Relaxed surfaces of Cu2CdGeSe4 (I-42m)

Miller indices refer to the conventional cell with roughly a = 5.8 Å, c = 11.2 Å. A slab's termination, or an adsorbate's site, needn't be the most stable one. Unless it was free, the lattice is the bulk crystal's, which may come from another functional.

A (001) slab with H added as an adsorbate (2 Cd, 4 Cu, 2 Ge, 1 H and 8 Se atoms, net moment 1 μB), relaxed in r2SCAN with the first 11 atoms held:
17
Lattice="5.7729 0 0 0 5.7729 0 0 0 25.4611" pbc="T T F"
Cu 0 2.886 7.084
Se 1.721 1.459 7.177
Se 4.052 4.314 7.177
Cd 0 0 8.645
Ge 2.886 2.886 8.724
Se 4.234 1.556 10.211
Se 1.538 4.217 10.211
Cu 2.886 0 11.461
Cu 0 2.886 11.5
Se 1.348 1.33 12.75
Se 4.425 4.442 12.75
Ge 5.772 0.008 14.23
Cd 2.873 2.895 14.314
Se 4.59 1.428 15.753
Se 1.159 4.353 15.765
Cu 3.119 5.479 16.152
H 3.712 4.395 17.036

A (001) slab with H added as an adsorbate (2 Cd, 4 Cu, 2 Ge, 1 H and 8 Se atoms, net moment 1 μB), relaxed in r2SCAN with the first 11 atoms held:
17
Lattice="5.7729 0 0 0 5.7729 0 0 0 25.4611" pbc="T T F"
Cu 0 2.886 7.084
Se 1.721 1.459 7.177
Se 4.052 4.314 7.177
Cd 0 0 8.645
Ge 2.886 2.886 8.724
Se 4.234 1.556 10.211
Se 1.538 4.217 10.211
Cu 2.886 0 11.461
Cu 0 2.886 11.5
Se 1.348 1.33 12.75
Se 4.425 4.442 12.75
Ge 0.001 5.771 14.229
Cd 2.891 2.884 14.307
Se 4.599 1.418 15.761
Se 1.174 4.346 15.759
Cu 2.876 0.008 16.339
H 2.853 0.067 17.856

A (001) slab with H added as an adsorbate (2 Cd, 4 Cu, 2 Ge, 1 H and 8 Se atoms, net moment 1 μB), relaxed in r2SCAN with the first 11 atoms held:
17
Lattice="5.7729 0 0 0 5.7729 0 0 0 25.4611" pbc="T T F"
Cu 0 2.886 7.084
Se 1.721 1.459 7.177
Se 4.052 4.314 7.177
Cd 0 0 8.645
Ge 2.886 2.886 8.724
Se 4.234 1.556 10.211
Se 1.538 4.217 10.211
Cu 2.886 0 11.461
Cu 0 2.886 11.5
Se 1.348 1.33 12.75
Se 4.425 4.442 12.75
Ge 5.63 0.149 14.297
Cd 2.754 3.018 14.323
Cu 3.432 0.361 15.366
Se 1.449 4.856 15.739
Se 4.019 2.238 16.62
H 2.769 2.337 17.393

A (001) slab (2 Cd, 4 Cu, 2 Ge and 8 Se atoms), relaxed in r2SCAN with the first 11 atoms held:
16
Lattice="5.7729 0 0 0 5.7729 0 0 0 25.4611" pbc="T T F"
Cu 0 2.886 7.084
Se 1.721 1.459 7.177
Se 4.052 4.314 7.177
Cd 0 0 8.645
Ge 2.886 2.886 8.724
Se 4.234 1.556 10.211
Se 1.538 4.217 10.211
Cu 2.886 0 11.461
Cu 0 2.886 11.5
Se 1.348 1.33 12.75
Se 4.425 4.442 12.75
Ge 5.768 0.003 14.235
Cd 2.874 2.899 14.319
Se 4.603 1.436 15.773
Se 1.158 4.354 15.787
Cu 2.881 0.01 15.864

A (001) slab (2 Cd, 4 Cu, 2 Ge and 8 Se atoms), relaxed in HSE06+D4 with the first 11 atoms held:
16
Lattice="5.7729 0 0 0 5.7729 0 0 0 25.4611" pbc="T T F"
Cu 0 2.886 7.084
Se 1.721 1.459 7.177
Se 4.052 4.314 7.177
Cd 0 0 8.645
Ge 2.886 2.886 8.724
Se 4.234 1.556 10.211
Se 1.538 4.217 10.211
Cu 2.886 0 11.461
Cu 0 2.886 11.5
Se 1.348 1.33 12.75
Se 4.425 4.442 12.75
Ge 0 0 14.193
Cd 2.886 2.886 14.269
Se 4.622 1.435 15.71
Se 1.151 4.338 15.71
Cu 2.886 0 15.837
